Relaxed structures from a DFT study of C2H2 adsorbed on amorphous Al2O3 with 7.2 OH per nm²

They can include metastable forms and reference structures, such as a clean host or a free molecule. Learned potentials proposed many of the starting structures, and made any amorphous part.

A slab (Al36C2H16O61), relaxed in r2SCAN+rVV10 with the first 52 atoms held:
115
Lattice="10.3634 0 0 -0.0736 10.699 0 0 0 33" pbc="T T F"
H 0.559 4.656 5
H 9.607 0.713 5.199
H 5.632 10.403 5.731
O 0.467 5.129 5.829
O 9.748 10.666 5.761
H 9.216 6.821 6.071
O 5.081 10.394 6.52
H 5.85 3.325 6.611
H 1.074 0.032 6.696
O 8.667 6.339 6.703
O 9.895 2.857 6.856
O 7.309 9.059 6.923
O 7.394 1.112 7.008
O 5.21 2.731 7.013
O 2.407 3.369 7.13
Al 9.449 4.684 7.081
Al 1.776 5.05 7.104
O 2.843 6.349 7.106
Al 8.641 10.293 7.097
O 1.708 0.529 7.281
Al 1.059 2.227 7.485
Al 5.694 1.061 7.626
O 7.882 4.029 7.639
O 9.609 8.793 7.656
Al 5.698 9.097 7.78
Al 8.473 2.212 7.85
Al 8.071 7.673 7.858
O 3.776 9.044 8.201
Al 3.864 3.176 8.336
O 0.419 4.942 8.326
O 9.387 0.712 8.424
Al 3.141 7.388 8.432
O 4.031 1.361 8.509
O 6.329 7.542 8.528
Al 2.936 10.63 8.5
O 5.972 10.427 8.972
Al 6.879 4.149 9.114
O 0.801 2.328 9.245
O 5.134 4.168 9.174
Al 10.305 8.272 9.16
O 1.593 7.613 9.329
O 9.011 7.104 9.36
O 7.605 2.534 9.503
O 2.728 4.054 9.619
Al 0.226 0.58 9.739
O 4.096 6.629 9.674
Al 0.954 4.024 9.782
O 1.936 10.629 9.955
O 7.274 5.504 10.122
Al 5.875 6.843 10.183
O 9.971 9.604 10.252
Al 4.009 4.947 10.604
Al 5.891 10.116 10.642
Al 8.887 5.94 10.713
O 10.051 4.546 10.955
Al 8.019 1.814 11.085
Al 1.988 7.265 11.081
O 9.747 1.327 11.215
O 6.375 8.445 11.2
O 4.391 10.531 11.498
O 6.889 0.553 11.576
O 2.477 5.646 11.566
O 5.233 5.974 11.617
O 0.262 7.419 11.655
Al 2.556 10.392 11.687
O 4.514 3.564 11.762
Al 10.097 9.122 11.897
O 2.737 8.529 12.063
O 7.646 3.118 12.179
O 2.31 1.426 12.327
O 8.602 5.932 12.528
O 0.883 10.224 12.531
Al 0.405 1.205 12.711
Al 3.5 2.585 12.83
Al 6.02 3.337 12.768
Al 9.65 4.364 12.809
Al 7.066 8.492 12.884
Al 5.356 0.233 13.036
O 8.816 8.632 12.966
Al 2.269 5.348 13.307
Al 5.136 6.137 13.319
O 0.295 2.912 13.361
Al 9.956 7.029 13.447
O 5.08 1.91 13.494
O 0.55 5.506 13.527
H 1.247 3.255 13.655
O 2.619 3.729 13.8
O 6.482 7.146 13.837
O 6.626 9.989 13.788
O 9.426 0.91 13.943
O 6.038 4.708 13.896
O 3.494 6.559 13.876
Al 2.852 8.329 13.936
O 3.894 9.983 13.903
Al 7.627 5.623 14.205
O 0.984 8.045 14.165
O 8.651 4.129 14.341
Al 8.056 10.642 14.65
Al 9.174 2.51 14.854
O 8.9 6.757 14.934
H 3.893 10.081 14.871
H 0.755 8.49 14.989
O 7.625 1.553 15.359
H 8.625 7.586 15.376
O 3.047 8.611 15.688
O 8.523 9.416 15.791
H 6.903 1.825 15.925
H 2.787 7.932 16.309
O 10.017 2.582 16.357
H 0.48 3.058 16.429
H 8.875 9.684 16.641
H 5.622 6.263 16.651
C 6.498 5.667 16.763
C 7.49 5.006 16.923
H 8.379 4.421 17.039

A slab (Al36C2H16O61), relaxed in r2SCAN+rVV10 with the first 52 atoms held:
115
Lattice="10.3634 0 0 -0.0736 10.699 0 0 0 33" pbc="T T F"
H 0.559 4.656 5
H 9.607 0.713 5.199
H 5.632 10.403 5.731
O 0.467 5.129 5.829
O 9.748 10.666 5.761
H 9.216 6.821 6.071
O 5.081 10.394 6.52
H 5.85 3.325 6.611
H 1.074 0.032 6.696
O 8.667 6.339 6.703
O 9.895 2.857 6.856
O 7.309 9.059 6.923
O 7.394 1.112 7.008
O 5.21 2.731 7.013
O 2.407 3.369 7.13
Al 9.449 4.684 7.081
Al 1.776 5.05 7.104
O 2.843 6.349 7.106
Al 8.641 10.293 7.097
O 1.708 0.529 7.281
Al 1.059 2.227 7.485
Al 5.694 1.061 7.626
O 7.882 4.029 7.639
O 9.609 8.793 7.656
Al 5.698 9.097 7.78
Al 8.473 2.212 7.85
Al 8.071 7.673 7.858
O 3.776 9.044 8.201
Al 3.864 3.176 8.336
O 0.419 4.942 8.326
O 9.387 0.712 8.424
Al 3.141 7.388 8.432
O 4.031 1.361 8.509
O 6.329 7.542 8.528
Al 2.936 10.63 8.5
O 5.972 10.427 8.972
Al 6.879 4.149 9.114
O 0.801 2.328 9.245
O 5.134 4.168 9.174
Al 10.305 8.272 9.16
O 1.593 7.613 9.329
O 9.011 7.104 9.36
O 7.605 2.534 9.503
O 2.728 4.054 9.619
Al 0.226 0.58 9.739
O 4.096 6.629 9.674
Al 0.954 4.024 9.782
O 1.936 10.629 9.955
O 7.274 5.504 10.122
Al 5.875 6.843 10.183
O 9.971 9.604 10.252
Al 4.009 4.947 10.604
Al 5.891 10.116 10.642
Al 8.887 5.94 10.713
O 10.051 4.546 10.955
Al 8.019 1.815 11.085
Al 1.989 7.265 11.081
O 9.747 1.327 11.215
O 6.375 8.445 11.199
O 4.391 10.532 11.498
O 6.889 0.553 11.576
O 2.477 5.646 11.566
O 5.233 5.974 11.617
O 0.263 7.419 11.655
Al 2.556 10.393 11.687
O 4.514 3.564 11.763
Al 10.097 9.123 11.897
O 2.737 8.529 12.063
O 7.647 3.119 12.18
O 2.31 1.427 12.326
O 8.602 5.933 12.528
O 0.883 10.224 12.532
Al 0.405 1.205 12.712
Al 3.5 2.586 12.83
Al 6.021 3.338 12.768
Al 9.649 4.365 12.81
Al 7.066 8.492 12.884
Al 5.356 0.233 13.036
O 8.816 8.633 12.966
Al 2.269 5.348 13.307
Al 5.137 6.137 13.319
O 0.294 2.913 13.362
Al 9.957 7.03 13.447
O 5.08 1.911 13.495
O 0.55 5.506 13.526
H 1.246 3.255 13.655
O 2.619 3.73 13.799
O 6.482 7.147 13.836
O 6.625 9.989 13.788
O 9.425 0.91 13.943
O 6.039 4.708 13.896
O 3.494 6.559 13.876
Al 2.853 8.329 13.936
O 3.894 9.984 13.904
Al 7.626 5.625 14.205
O 0.985 8.045 14.165
O 8.65 4.131 14.344
Al 8.056 10.642 14.649
Al 9.173 2.51 14.855
O 8.901 6.759 14.933
H 3.892 10.083 14.871
H 0.755 8.49 14.989
O 7.622 1.553 15.357
H 8.626 7.588 15.375
O 3.051 8.608 15.688
O 8.522 9.416 15.791
H 6.901 1.823 15.924
H 2.786 7.93 16.308
O 10.014 2.579 16.359
H 0.472 3.062 16.435
H 5.629 6.333 16.639
H 8.877 9.685 16.64
C 6.491 5.717 16.757
C 7.468 5.036 16.92
H 8.347 4.436 17.041

A slab (Al36C2H16O61), relaxed in r2SCAN+rVV10 with the first 52 atoms held:
115
Lattice="10.3634 0 0 -0.0736 10.699 0 0 0 33" pbc="T T F"
H 0.559 4.656 5
H 9.607 0.713 5.199
H 5.632 10.403 5.731
O 0.467 5.129 5.829
O 9.748 10.666 5.761
H 9.216 6.821 6.071
O 5.081 10.394 6.52
H 5.85 3.325 6.611
H 1.074 0.032 6.696
O 8.667 6.339 6.703
O 9.895 2.857 6.856
O 7.309 9.059 6.923
O 7.394 1.112 7.008
O 5.21 2.731 7.013
O 2.407 3.369 7.13
Al 9.449 4.684 7.081
Al 1.776 5.05 7.104
O 2.843 6.349 7.106
Al 8.641 10.293 7.097
O 1.708 0.529 7.281
Al 1.059 2.227 7.485
Al 5.694 1.061 7.626
O 7.882 4.029 7.639
O 9.609 8.793 7.656
Al 5.698 9.097 7.78
Al 8.473 2.212 7.85
Al 8.071 7.673 7.858
O 3.776 9.044 8.201
Al 3.864 3.176 8.336
O 0.419 4.942 8.326
O 9.387 0.712 8.424
Al 3.141 7.388 8.432
O 4.031 1.361 8.509
O 6.329 7.542 8.528
Al 2.936 10.63 8.5
O 5.972 10.427 8.972
Al 6.879 4.149 9.114
O 0.801 2.328 9.245
O 5.134 4.168 9.174
Al 10.305 8.272 9.16
O 1.593 7.613 9.329
O 9.011 7.104 9.36
O 7.605 2.534 9.503
O 2.728 4.054 9.619
Al 0.226 0.58 9.739
O 4.096 6.629 9.674
Al 0.954 4.024 9.782
O 1.936 10.629 9.955
O 7.274 5.504 10.122
Al 5.875 6.843 10.183
O 9.971 9.604 10.252
Al 4.009 4.947 10.604
Al 5.895 10.122 10.642
Al 8.892 5.933 10.7
O 10.055 4.549 10.953
Al 8.018 1.817 11.086
Al 1.988 7.266 11.086
O 9.745 1.328 11.211
O 6.374 8.443 11.186
O 4.391 10.526 11.495
O 6.903 0.547 11.573
O 2.473 5.644 11.57
O 5.234 5.971 11.622
O 0.265 7.423 11.669
Al 2.553 10.393 11.698
O 4.513 3.57 11.756
Al 10.091 9.125 11.898
O 2.733 8.528 12.071
O 7.635 3.127 12.176
O 2.301 1.432 12.312
O 8.612 5.928 12.512
O 0.874 10.225 12.539
Al 0.393 1.205 12.713
Al 3.488 2.592 12.812
Al 6.01 3.335 12.768
Al 9.671 4.36 12.809
Al 7.056 8.497 12.865
Al 5.317 0.228 13.048
O 8.807 8.626 12.966
O 0.305 2.918 13.324
Al 2.269 5.347 13.315
Al 5.121 6.137 13.326
O 5.067 1.915 13.473
O 0.549 5.511 13.539
Al 9.958 7.037 13.464
H 1.226 3.241 13.666
O 2.653 3.739 13.815
O 6.486 7.138 13.804
O 6.586 9.974 13.776
O 9.393 0.924 13.93
O 6.039 4.708 13.916
O 3.486 6.565 13.878
Al 2.846 8.34 13.948
O 3.806 10.036 13.889
Al 7.636 5.626 14.09
O 0.976 8.048 14.19
O 8.649 4.135 14.343
Al 8.019 10.647 14.629
H 3.759 10.251 14.837
Al 9.118 2.502 14.875
O 8.849 6.737 14.942
H 0.78 8.448 15.045
O 7.564 1.545 15.329
H 8.562 7.583 15.345
O 3.061 8.589 15.698
O 8.464 9.417 15.777
H 6.817 1.721 15.908
H 4.049 2.525 16.098
O 10.113 2.465 16.271
H 2.896 7.847 16.279
C 4.402 1.582 16.451
H 0.146 3.267 16.605
H 8.914 9.69 16.578
C 4.777 0.505 16.828
H 5 10.23 17.144

A slab (Al36C2H16O61), relaxed in r2SCAN+rVV10 with the first 52 atoms held:
115
Lattice="10.3634 0 0 -0.0736 10.699 0 0 0 33" pbc="T T F"
H 0.559 4.656 5
H 9.607 0.713 5.199
H 5.632 10.403 5.731
O 0.467 5.129 5.829
O 9.748 10.666 5.761
H 9.216 6.821 6.071
O 5.081 10.394 6.52
H 5.85 3.325 6.611
H 1.074 0.032 6.696
O 8.667 6.339 6.703
O 9.895 2.857 6.856
O 7.309 9.059 6.923
O 7.394 1.112 7.008
O 5.21 2.731 7.013
O 2.407 3.369 7.13
Al 9.449 4.684 7.081
Al 1.776 5.05 7.104
O 2.843 6.349 7.106
Al 8.641 10.293 7.097
O 1.708 0.529 7.281
Al 1.059 2.227 7.485
Al 5.694 1.061 7.626
O 7.882 4.029 7.639
O 9.609 8.793 7.656
Al 5.698 9.097 7.78
Al 8.473 2.212 7.85
Al 8.071 7.673 7.858
O 3.776 9.044 8.201
Al 3.864 3.176 8.336
O 0.419 4.942 8.326
O 9.387 0.712 8.424
Al 3.141 7.388 8.432
O 4.031 1.361 8.509
O 6.329 7.542 8.528
Al 2.936 10.63 8.5
O 5.972 10.427 8.972
Al 6.879 4.149 9.114
O 0.801 2.328 9.245
O 5.134 4.168 9.174
Al 10.305 8.272 9.16
O 1.593 7.613 9.329
O 9.011 7.104 9.36
O 7.605 2.534 9.503
O 2.728 4.054 9.619
Al 0.226 0.58 9.739
O 4.096 6.629 9.674
Al 0.954 4.024 9.782
O 1.936 10.629 9.955
O 7.274 5.504 10.122
Al 5.875 6.843 10.183
O 9.971 9.604 10.252
Al 4.009 4.947 10.604
Al 5.886 10.123 10.642
Al 8.891 5.935 10.702
O 10.055 4.548 10.954
Al 8.013 1.817 11.088
Al 1.99 7.267 11.084
O 9.742 1.326 11.214
O 6.369 8.449 11.191
O 4.385 10.537 11.497
O 6.889 0.554 11.572
O 2.471 5.645 11.563
O 5.236 5.968 11.618
O 0.273 7.424 11.672
Al 2.551 10.393 11.692
O 4.507 3.571 11.775
Al 10.092 9.123 11.895
O 2.74 8.529 12.066
O 7.631 3.119 12.186
O 2.3 1.428 12.32
O 8.613 5.929 12.511
O 0.877 10.221 12.533
Al 0.397 1.2 12.712
Al 3.487 2.585 12.831
Al 6.009 3.335 12.784
Al 9.674 4.37 12.809
Al 7.06 8.51 12.872
Al 5.332 0.236 13.044
O 8.812 8.618 12.956
O 0.289 2.913 13.341
Al 2.265 5.347 13.306
Al 5.129 6.138 13.322
O 5.067 1.915 13.499
O 0.548 5.518 13.541
Al 9.963 7.049 13.474
H 1.244 3.247 13.658
O 2.602 3.727 13.797
O 6.486 7.146 13.8
O 6.607 9.997 13.78
O 9.41 0.905 13.946
O 6.048 4.715 13.919
O 3.49 6.551 13.868
Al 2.858 8.326 13.936
O 3.858 10.013 13.899
Al 7.641 5.636 14.093
O 0.992 8.053 14.203
O 8.655 4.143 14.346
Al 8.032 10.641 14.663
Al 9.168 2.513 14.84
O 8.848 6.75 14.944
H 3.874 10.076 14.871
H 0.827 8.427 15.079
H 8.548 7.605 15.33
O 7.622 1.563 15.368
O 3.115 8.576 15.677
O 8.411 9.374 15.776
H 6.992 1.786 16.053
O 10.163 2.521 16.256
H 3.107 7.834 16.278
H 0.266 3.325 16.482
H 9.056 9.536 16.475
H 0.371 0.833 17.076
C 0.449 10.523 17.434
C 0.599 9.393 17.819
H 0.743 8.402 18.176

A slab (Al36C2H16O61), relaxed in r2SCAN+rVV10 with the first 52 atoms held:
115
Lattice="10.3634 0 0 -0.0736 10.699 0 0 0 33" pbc="T T F"
H 0.559 4.656 5
H 9.607 0.713 5.199
H 5.632 10.403 5.731
O 0.467 5.129 5.829
O 9.748 10.666 5.761
H 9.216 6.821 6.071
O 5.081 10.394 6.52
H 5.85 3.325 6.611
H 1.074 0.032 6.696
O 8.667 6.339 6.703
O 9.895 2.857 6.856
O 7.309 9.059 6.923
O 7.394 1.112 7.008
O 5.21 2.731 7.013
O 2.407 3.369 7.13
Al 9.449 4.684 7.081
Al 1.776 5.05 7.104
O 2.843 6.349 7.106
Al 8.641 10.293 7.097
O 1.708 0.529 7.281
Al 1.059 2.227 7.485
Al 5.694 1.061 7.626
O 7.882 4.029 7.639
O 9.609 8.793 7.656
Al 5.698 9.097 7.78
Al 8.473 2.212 7.85
Al 8.071 7.673 7.858
O 3.776 9.044 8.201
Al 3.864 3.176 8.336
O 0.419 4.942 8.326
O 9.387 0.712 8.424
Al 3.141 7.388 8.432
O 4.031 1.361 8.509
O 6.329 7.542 8.528
Al 2.936 10.63 8.5
O 5.972 10.427 8.972
Al 6.879 4.149 9.114
O 0.801 2.328 9.245
O 5.134 4.168 9.174
Al 10.305 8.272 9.16
O 1.593 7.613 9.329
O 9.011 7.104 9.36
O 7.605 2.534 9.503
O 2.728 4.054 9.619
Al 0.226 0.58 9.739
O 4.096 6.629 9.674
Al 0.954 4.024 9.782
O 1.936 10.629 9.955
O 7.274 5.504 10.122
Al 5.875 6.843 10.183
O 9.971 9.604 10.252
Al 4.009 4.947 10.604
Al 5.889 10.116 10.632
Al 8.898 5.938 10.702
O 10.053 4.543 10.954
Al 8.033 1.819 11.098
Al 1.977 7.261 11.078
O 9.763 1.324 11.226
O 6.375 8.451 11.194
O 4.388 10.54 11.471
O 6.873 0.564 11.578
O 2.488 5.659 11.586
O 5.226 5.982 11.633
O 0.242 7.396 11.629
Al 2.556 10.409 11.666
O 4.513 3.564 11.762
Al 10.1 9.11 11.894
O 2.713 8.543 12.045
O 7.634 3.137 12.176
O 2.319 1.425 12.306
O 8.595 5.909 12.515
O 0.887 10.206 12.544
Al 0.426 1.186 12.766
Al 3.49 2.589 12.839
Al 6.007 3.347 12.77
Al 9.661 4.343 12.808
Al 7.06 8.503 12.877
O 8.812 8.594 12.95
Al 5.391 0.252 12.989
Al 2.259 5.369 13.33
Al 5.102 6.166 13.338
O 0.307 2.913 13.354
Al 9.921 7.014 13.444
O 5.082 1.912 13.494
O 0.535 5.509 13.526
H 1.235 3.252 13.684
O 2.646 3.76 13.801
O 6.476 7.151 13.817
O 6.636 9.996 13.784
O 9.327 0.941 13.864
O 6.021 4.723 13.919
O 3.46 6.633 13.916
Al 2.79 8.388 13.907
O 3.987 9.922 13.861
Al 7.622 5.615 14.097
O 0.919 8.033 14.146
O 8.645 4.123 14.36
Al 8.033 10.673 14.654
H 0.62 8.664 14.812
H 4.026 10.034 14.824
Al 9.191 2.5 14.86
O 8.832 6.72 14.943
O 1.492 0.798 15.19
O 7.605 1.563 15.4
H 8.564 7.565 15.353
H 1.933 10.698 15.426
O 2.758 8.956 15.639
O 8.572 9.439 15.759
H 6.847 1.84 15.912
C 1.087 1.447 16.342
H 2.416 8.364 16.31
C 0.043 2.277 16.374
H 8.97 9.727 16.582
H 1.735 1.228 17.192
H 10.271 2.741 17.349
